Relaxed structures: amorphous Y36Zr35La29 oxide

A learned potential made each cell by melting and quenching, and DFT then relaxed it at 0 K.

A cell of the glass, with its volume free (La11O62Y13Zr13), relaxed in r2SCAN+rVV10:
99
Lattice="11.2425 0 0 0 11.2425 0 0 0 11.2425" pbc="T T T"
O 5.15 10.083 0.323
Y 3.047 11.061 0.366
O 1.056 6.388 0.478
O 3.97 6.982 0.472
O 9.853 1.317 0.696
O 8.417 4.85 0.822
O 4.495 1.352 0.957
O 7.204 2.394 1.089
O 1.067 0.111 1.195
Y 1.864 4.451 1.254
O 4.107 3.873 1.394
Zr 6.591 4.399 1.44
Y 5.542 8.191 1.443
Zr 2.275 7.653 1.482
Y 6.447 0.292 1.689
La 10.062 6.539 1.828
O 8.719 8.76 1.971
La 9.43 2.881 2.326
O 11.145 4.46 2.313
O 6.023 6.166 2.298
La 10.623 10.36 2.348
O 0.618 8.289 2.55
Zr 3.862 2.248 2.717
O 1.964 2.806 2.891
O 2.333 5.792 2.986
O 3.702 8.102 2.998
O 6.237 9.664 3.016
O 3.159 0.225 3.253
O 5.514 1.191 3.438
O 7.381 3.87 3.45
O 10.802 1.288 3.588
Y 4.464 5.962 3.743
O 8.115 1.18 3.754
O 8.911 6.428 3.85
O 4.706 3.654 4.107
Y 7.734 8.234 4.124
Y 1.534 0.848 4.52
La 0.943 4.31 4.541
Zr 6.607 2.346 4.636
O 0.392 10.125 4.734
La 4.775 10.464 4.74
La 1.673 8.216 4.773
O 9.99 3.584 5.087
O 6.266 6.601 5.051
Zr 9.58 1.408 5.222
Y 8.026 5.097 5.26
O 0.337 6.392 5.545
O 2.626 2.501 5.551
O 6.582 9.216 5.84
O 9.128 8.376 5.942
O 3.723 8.618 5.981
O 5.501 1.338 6.112
Zr 4.148 3.62 6.17
O 6.206 3.885 6.248
O 3.372 5.485 6.212
O 8.092 2.338 6.281
O 9.136 10.985 6.28
O 0.037 1.427 6.462
O 2.333 11.022 6.49
Zr 10.365 7.153 6.925
Y 5.375 7.458 6.853
Y 11.158 10.458 6.962
O 9.073 5.616 7.266
O 0.795 8.474 7.294
Zr 7.884 9.766 7.29
O 1.352 3.827 7.543
La 10.188 3.454 7.689
Zr 6.518 2.284 7.762
La 2.149 1.607 8.014
O 4.353 2.908 8.077
La 2.964 9.452 8.109
O 7.339 0.327 8.238
Zr 2.161 5.531 8.178
O 6.129 6.214 8.45
O 5.935 9.28 8.41
O 9.242 8.841 8.535
O 0.321 6.181 8.569
O 3.527 7.153 8.56
O 8.006 3.362 8.846
O 0.908 10.795 9.001
O 10.366 1.871 9.361
O 3.838 11.228 9.389
O 6.005 1.724 9.748
La 8.009 5.692 9.682
Zr 5.816 10.85 9.683
O 3.133 4.842 9.838
Zr 4.806 6.297 10.028
La 0.3 8.213 9.991
Y 8.274 1.749 10.401
O 2.05 1.819 10.514
Y 4.293 2.9 10.507
Zr 0.141 0.639 10.687
O 5.868 4.632 10.719
O 9.628 7.14 10.785
O 6.61 7.455 10.842
Y 8.449 8.954 10.975
O 7.508 10.971 10.971
O 10.413 9.997 11.075
O 2.193 9.006 11.213

A cell of the glass, with its volume free (La10O62Y14Zr13), relaxed in r2SCAN+rVV10:
99
Lattice="11.2985 0 0 0 11.2985 0 0 0 11.2985" pbc="T T T"
La 6.152 5.592 0.229
O 4.975 7.633 0.324
O 2.843 2.169 0.384
Zr 3.032 7.179 0.465
Y 0.611 1.665 0.633
O 4.677 11.145 0.733
O 0.933 6.905 0.774
La 0.37 9.308 0.773
O 7.659 7.032 0.919
O 7.102 10.16 0.863
O 1.792 11.103 1.158
O 8.066 3.474 1.383
O 0.728 4.163 1.642
O 9.512 9.15 1.65
O 10.206 5.807 1.781
O 3.037 8.68 1.904
Y 5.283 9.225 1.857
La 3.08 3.828 2.017
Zr 3.396 0.726 2.112
O 10.416 1.544 2.266
O 5.3 4.803 2.258
O 2.749 6.148 2.489
La 8.506 11.185 2.619
Y 9.867 3.728 2.667
Zr 0.707 6.219 2.814
La 8.644 7.118 2.925
O 1.806 1.863 2.993
O 4.727 2.051 2.993
O 0.563 8.219 3.247
O 6.202 7.41 3.26
Y 6.603 3.413 3.363
O 3.826 10.668 3.509
O 6.48 10.198 3.58
Zr 2.372 9.173 3.828
Y 4.5 6.037 3.938
O 8.331 4.837 3.952
O 7.402 1.487 4.144
Zr 0.238 1.255 4.2
O 11.055 5.589 4.522
O 4.055 8.132 4.523
O 9.916 11.258 4.505
O 10.097 2.807 4.722
O 1.29 10.783 4.651
Zr 6.354 8.61 4.837
Y 5.46 0.51 4.882
O 8.332 8.472 4.941
O 2.734 4.939 4.951
O 5.398 4.357 5.118
O 1.872 8.453 5.725
La 10.632 9.23 5.669
Zr 9.383 4.528 5.77
O 3.734 1.542 5.923
Y 8.768 1.201 6.074
Zr 3.721 3.524 6.098
O 5.212 9.914 6.073
O 0.62 1.646 6.167
Y 1.246 5.728 6.511
O 5.686 7.414 6.526
Zr 3.738 8.348 6.643
O 7.988 3.382 6.734
Y 2.099 0.176 6.789
O 6.771 0.694 6.839
O 8.656 6.097 6.875
O 9.072 10.342 7.085
O 11.058 7.414 7.176
O 10.791 4.556 7.263
O 2.221 3.901 7.489
La 6.574 5.523 7.538
O 4.907 3.715 7.748
O 2.847 6.891 7.671
La 6.985 9.572 7.809
O 0.369 10.247 7.774
O 3.032 9.751 7.931
Y 0.303 2.708 8.123
O 9.783 1.468 8.224
Y 6.504 2.274 8.302
Zr 9.745 6.684 8.589
Y 1.245 8.292 8.623
O 2.03 1.349 8.788
Zr 10.056 10.876 8.925
O 7.846 7.483 9.015
O 0.525 6.178 9.424
O 5.471 10.103 9.488
La 3.407 3.275 9.589
O 6.899 4.269 9.598
O 4.926 1.463 9.681
O 8.136 10.413 9.677
O 10.359 8.552 9.762
La 3.222 10.93 10.06
O 7.563 1.605 10.161
O 9.43 5.471 10.288
O 11.095 3.272 10.455
O 2.26 8.678 10.532
Y 8.681 3.333 10.579
O 10.947 0.025 10.722
Zr 6.381 0.073 10.678
Y 8.388 8.625 10.999
Zr 11.258 5.311 11.126
O 3.505 5.185 11.18

A cell of the glass, with its volume free (La11O62Y13Zr13), relaxed in r2SCAN+rVV10:
99
Lattice="11.2847 0 0 0 11.2847 0 0 0 11.2847" pbc="T T T"
O 3.082 5.657 0.423
O 9.573 11.172 0.447
La 3.05 0.021 0.517
O 3.496 2.52 0.542
O 6.219 3.068 0.52
La 7.517 0.946 0.592
O 5.99 6.449 0.58
O 10.838 8.589 0.73
Y 1.257 7.167 0.834
La 8.303 8.285 0.83
Y 10.833 1.794 0.858
Zr 2.068 3.91 1.08
O 0.452 5.186 1.438
O 8.758 6.031 1.389
O 3.429 8.028 1.715
O 6.891 10.243 1.694
O 9.391 2.875 2.142
Y 4.466 6.164 2.07
O 1.342 2.274 2.186
Y 4.936 2.561 2.215
O 1.765 10.43 2.323
Zr 10.982 9.527 2.49
O 4.202 0.485 2.647
O 10.893 0.354 2.78
O 3.154 4.407 2.796
Y 10.004 4.967 2.806
O 9.129 8.797 2.83
O 6.839 1.585 3.039
O 1.025 7.949 2.959
Zr 2.982 9.086 3.447
Zr 6.072 10.854 3.437
Zr 1.535 0.824 3.657
O 5.379 4.122 3.785
La 9.271 1.459 4.043
O 4.978 9.182 4.031
O 9.977 6.51 4.538
O 7.835 10.588 4.514
O 10.995 9.391 4.665
O 10.099 3.741 4.771
O 2.907 7.628 4.81
O 2.523 2.354 4.885
Zr 3.529 4.174 4.869
O 2.376 10.662 4.885
Y 6.537 2.758 5.129
Y 8.918 8.652 5.053
O 0.12 1.087 5.235
Y 0.761 7.187 5.152
O 5.62 0.667 5.28
O 1.734 4.966 5.494
Y 0.476 3.143 6.09
O 7.241 4.694 6.154
O 8.16 1.775 6.255
Y 9.352 5.286 6.328
O 4.23 5.628 6.251
La 4.769 7.988 6.265
Zr 0.151 10.531 6.314
O 4.765 3.153 6.38
La 3.756 0.884 6.574
O 7.085 8.577 6.564
O 9.585 10.247 6.838
La 7.254 10.985 6.808
O 0.862 8.612 6.933
O 9.361 7.481 7.036
O 0.197 5.99 7.383
O 1.6 0.145 7.496
Zr 5.745 4.76 7.53
O 4.427 9.988 7.538
O 10.076 3.634 7.602
Y 2.43 5.486 7.715
O 1.603 3.271 8.058
O 3.206 7.484 8.166
O 5.687 0.939 8.258
O 6.082 6.619 8.254
Zr 7.796 7.739 8.386
Y 8.604 2.243 8.469
Zr 10.905 7.751 8.502
Y 2.409 9.516 8.486
O 10.618 1.025 8.651
O 6.802 3.637 8.895
O 4.164 4.79 8.965
Zr 1.269 1.509 9.17
O 0.363 9.515 9.238
O 8.856 6.114 9.266
O 8.116 0.21 9.406
O 3.182 0.815 9.377
Zr 5.349 10.561 9.435
O 9.217 8.768 9.532
La 10.887 4.607 9.563
O 6.477 8.888 9.616
Zr 10.055 10.693 9.842
La 4.793 2.622 9.854
O 0.719 6.706 9.91
La 4.557 7.129 10.115
O 3.734 9.481 10.269
O 9.275 3.004 10.518
O 0.8 0.398 10.83
O 0.953 3.074 10.758
O 5.364 0.456 11.037
La 7.665 4.736 11.121

A cell of the glass, with its volume free (La11O62Y13Zr13), relaxed in r2SCAN+rVV10:
99
Lattice="11.2689 0 0 0 11.2689 0 0 0 11.2689" pbc="T T T"
O 9.506 2.754 0.087
O 6.001 4.056 0.337
O 5.988 7.104 0.3
O 4.02 10.054 0.423
Y 1.956 3.91 0.7
O 7.18 9.538 0.735
O 6.16 1.142 0.8
La 10.953 6.876 0.814
O 9.634 0.068 1.128
O 3.378 1.718 1.2
Zr 4.801 5.673 1.2
O 8.665 5.817 1.242
O 0.798 2.237 1.531
O 3.362 6.982 1.764
O 7.74 2.828 2.073
O 0.767 5.26 2.102
Y 9.95 2.149 2.216
O 1.246 10.721 2.151
O 3.602 4.338 2.256
La 5.213 2.633 2.4
La 7.485 7.823 2.422
La 3.119 9.184 2.393
O 10.069 8.238 2.488
Y 7.147 11.086 2.527
O 6.201 5.669 2.701
Zr 1.971 1.144 2.896
Zr 8.02 4.742 2.895
O 5.355 9.871 3.122
Y 10.414 10.306 3.132
Y 2.285 5.766 3.557
O 8.93 0.773 3.69
O 3.712 1.407 3.917
O 1.412 7.93 3.915
O 8.039 9.49 3.893
O 9.487 3.525 3.979
O 0.393 1.453 4.081
O 8.622 6.289 4.063
O 6.313 1.244 4.188
Y 10.595 7.301 4.549
O 2.826 10.166 4.53
O 6.922 3.913 4.637
Zr 8.057 2.152 4.942
O 2.533 3.873 4.868
Y 4.85 10.836 5.084
Y 0.195 3.358 5.243
O 0.482 5.549 5.227
O 10.311 9.639 5.256
O 3.321 6.743 5.379
La 4.642 2.948 5.511
Zr 2.48 8.568 5.659
Zr 8.174 9.216 5.991
O 6.699 7.745 6.214
O 9.638 2.111 6.34
La 7.813 5.672 6.287
O 6.798 10.673 6.348
O 9.37 7.367 6.453
Y 2.415 5.215 6.696
O 4.186 9.115 6.712
O 4.34 1.073 6.832
O 7.109 2.439 6.919
La 10.864 -0.001 6.988
O 1.221 8.792 7.212
O 1.187 3.267 7.283
O 1.761 0.34 7.495
O 3.809 3.611 7.528
Zr 5.256 7.651 7.774
O 9.058 9.827 7.774
Y 6.149 0.667 8.032
O 6.404 5.797 8.145
O 3.868 6.169 8.132
Zr 8.735 2.716 8.248
O 9.566 4.642 8.225
O 1.006 5.896 8.215
Zr 2.75 1.881 8.259
La 10.688 7.791 8.346
O 10.561 2.102 8.86
Zr 0.23 4.081 8.946
Y 2.113 9.786 9.042
Y 5.082 4.262 9.215
O 6.665 8.273 9.18
O 4.701 2.027 9.437
O 11.124 10.433 9.38
O 7.945 1.187 9.483
O 7.383 3.736 9.517
O 3.941 8.378 9.465
Y 2.487 6.585 9.792
O 5.727 10.766 9.809
O 2.604 0.436 9.923
O 1.689 2.869 9.877
La 7.735 6.133 10.21
La 8.671 10.114 10.201
O 9.391 7.725 10.298
O 1.119 8.145 10.28
O 0.655 5.186 10.638
Zr 5.493 8.972 10.746
La 0.204 0.996 10.756
O 3.662 5.042 10.794
Zr 4.348 0.679 10.993
Zr 7.534 2.554 11.197

A cell of the glass, with its volume free (La11O62Y13Zr13), relaxed in r2SCAN+rVV10:
99
Lattice="11.34 0 0 0 11.34 0 0 0 11.34" pbc="T T T"
Zr 7.971 4.943 0.125
O 1.221 3.564 0.208
O 9.62 8.342 0.448
O 8.461 11.064 0.448
O 3.307 5.298 0.516
O 5.574 10.169 0.639
O 3.772 2.171 0.672
O 6.268 1.411 0.838
O 5.987 4.225 0.938
La 1.475 1.236 1.028
O 2.393 10.27 1.039
O 8.617 3.356 1.238
O 7.43 6.615 1.301
O 3.825 7.826 1.308
Zr 10.077 10.233 1.388
Y 1.506 8.151 1.77
Zr 2.001 4.553 1.933
Zr 5.222 2.7 2.028
La 5.226 6.064 2.04
Zr 4.1 9.642 1.958
Y 6.988 11.134 2.297
O 11.029 0.428 2.352
O 11.175 9.032 2.732
O 1.5 6.256 2.775
La 9.343 7.247 2.818
O 8.611 9.744 2.947
O 1.011 3.11 2.985
O 3.622 3.916 3.033
La 9.995 2.867 3.133
O 2.633 0.914 3.176
O 5.537 9.761 3.395
O 5.695 1.267 3.501
O 2.589 9.208 3.47
O 8.292 1.075 3.717
O 9.827 5.173 3.745
O 6.285 3.852 3.779
Y 1.009 10.793 4.051
O 4.905 6.625 4.282
Zr 2.351 2.434 4.552
Zr 7.113 2.315 4.779
O 8.232 7.291 4.789
O 10.797 0.983 4.942
La 2.726 7.373 5.027
Y 9.217 10.685 4.992
Y 6.298 8.26 5.089
La 4.564 11.297 5.233
O 8.92 3.128 5.421
Y 4.894 4.677 5.392
O 2.302 0.483 5.633
O 4.046 2.604 5.601
O 11.201 9.568 5.641
O 2.871 5.236 5.821
O 4.259 9.032 5.777
O 7.142 10.218 5.791
La 9.181 5.485 5.921
O 0.985 2.976 6.01
O 0.033 6.607 6.358
O 6.423 1.575 6.488
Zr 10.46 2.124 6.6
O 6.623 4.663 6.907
O 9.011 0.507 7.049
O 6.06 7.374 7.134
Zr 0.432 8.456 7.211
Y 1.239 4.935 7.253
O 2.407 7.725 7.531
Zr 7.065 11.153 7.647
O 10.466 3.976 7.796
O 5.007 10.885 7.82
La 2.315 1.219 7.887
Y 4.46 8.778 7.919
O 0.041 1.26 8.097
Y 6.086 2.946 8.276
O 1.094 10.15 8.407
O 10.332 8.47 8.541
Zr 6.376 6.057 8.628
O 1.723 3.336 8.854
O 4.669 4.947 9.032
O 7.801 9.867 8.973
O 4.317 2.117 9.096
La 10.133 10.957 9.105
O 6.883 1.127 9.31
O 0.872 5.771 9.352
O 5.447 7.48 9.734
O 8.024 6.547 9.808
Zr 11.19 3.694 9.851
O 7.334 3.887 9.864
O 3.589 9.277 9.887
La 3.09 6.867 10.102
O 2.519 0.56 10.219
Y 10.546 7.048 10.172
Y 3.317 3.59 10.327
Zr 1.806 9.993 10.297
O 10.197 2.035 10.36
Y 4.835 0.504 10.508
O 10.017 5.042 10.95
O 1.18 8.031 10.939
La 7.304 8.637 10.866
Y 8.117 1.839 11.017
O 11.327 10.704 11.134

A cell of the glass, with its volume free (La10O62Y14Zr13), relaxed in r2SCAN+rVV10:
99
Lattice="11.233 0 0 0 11.233 0 0 0 11.233" pbc="T T T"
Y 0.307 0.214 0.016
O 4.466 2.524 0.442
La 6.22 7.224 0.381
O 9.447 5.267 0.5
La 8.212 0.708 0.573
La 2.34 3.545 0.614
O 7.58 9.336 0.639
La 2.403 7.796 0.707
O 5.954 0.587 0.988
O 1.995 10.094 1.025
Zr 7.751 4.364 1.161
O 0.15 3.66 1.29
O 11.127 7.571 1.365
O 1.566 1.31 1.533
O 2.345 5.656 1.806
Y 5.524 9.85 1.789
O 10.265 0.022 1.894
O 8.803 2.51 1.921
Zr 5.029 1.951 2.331
O 7.055 6.173 2.301
O 4.58 7.825 2.332
O 6.33 3.535 2.581
La 11.114 5.55 2.583
Y 10.13 9.149 2.648
O 4.061 0.071 2.716
Y 10.985 2.054 2.734
O 3.435 3.074 2.905
Zr 2.088 10.862 2.915
La 4.48 5.429 3.128
O 8.957 4.616 3.179
O 0.888 9.26 3.51
O 6.758 9.609 3.528
Zr 8.077 2.778 3.834
O 6.599 1.336 3.99
O 9.489 7.401 4.033
O 1.234 1.047 4.21
Zr 7.929 5.954 4.291
O 0.382 4.044 4.389
O 9.583 1.673 4.516
O 9.397 10.098 4.655
O 6.053 6.291 4.921
La 5.173 8.455 4.875
O 3.058 9.765 4.897
Zr 7.523 10.877 4.899
Y 2.287 2.991 4.973
O 3.338 6.712 4.98
O 4.303 4.101 5.228
O 7.614 4.026 5.32
Y 1.616 8.067 5.42
Y 10.931 0.302 5.746
O 5.505 10.8 5.865
Zr 9.414 8.359 6.061
O 3.596 1.701 6.245
O 7.493 9.091 6.231
O 8.797 6.323 6.265
O 11.198 9.302 6.279
La 5.862 2.588 6.372
Y 10.681 4.475 6.508
Zr 3.46 10.986 6.455
O 7.917 0.73 6.617
Zr 4.267 5.606 6.563
O 0.462 6.449 6.658
O 0.906 2.835 6.816
O 1.583 0.09 7.07
O 5.094 7.393 7.191
O 2.725 5.05 7.603
O 2.325 8.344 7.558
O 10.322 0.362 7.846
O 5.727 4.634 7.821
Y 6.446 10.637 7.866
La 7.24 6.6 7.963
O 9.467 3.394 8.155
O 9.413 8.457 8.173
O 4.272 10.587 8.328
Zr 1.821 1.861 8.379
Y 0.388 9.708 8.437
Zr 8.8 1.504 8.454
O 6.512 1.819 8.451
Zr 1.576 6.477 8.499
Y 4.165 8.421 8.916
O 6.454 8.718 9.044
O 3.629 2.193 9.151
O 0.071 5.437 9.423
O 7.863 11.089 9.49
O 1.7 0.035 9.592
Y 5.654 3.338 9.819
O 0.938 7.986 9.819
O 3.249 6.696 9.906
Zr 8.369 9.185 9.93
O 1.008 2.681 10.002
O 8.164 7.099 10.164
O 9.864 1.449 10.331
Y 10.265 3.643 10.363
O 10.232 9.686 10.538
Y 10.351 7.038 10.636
La 3.759 0.27 10.689
O 7.737 3.066 10.762
O 4.443 9.203 11.059
O 6.081 5.05 11.217
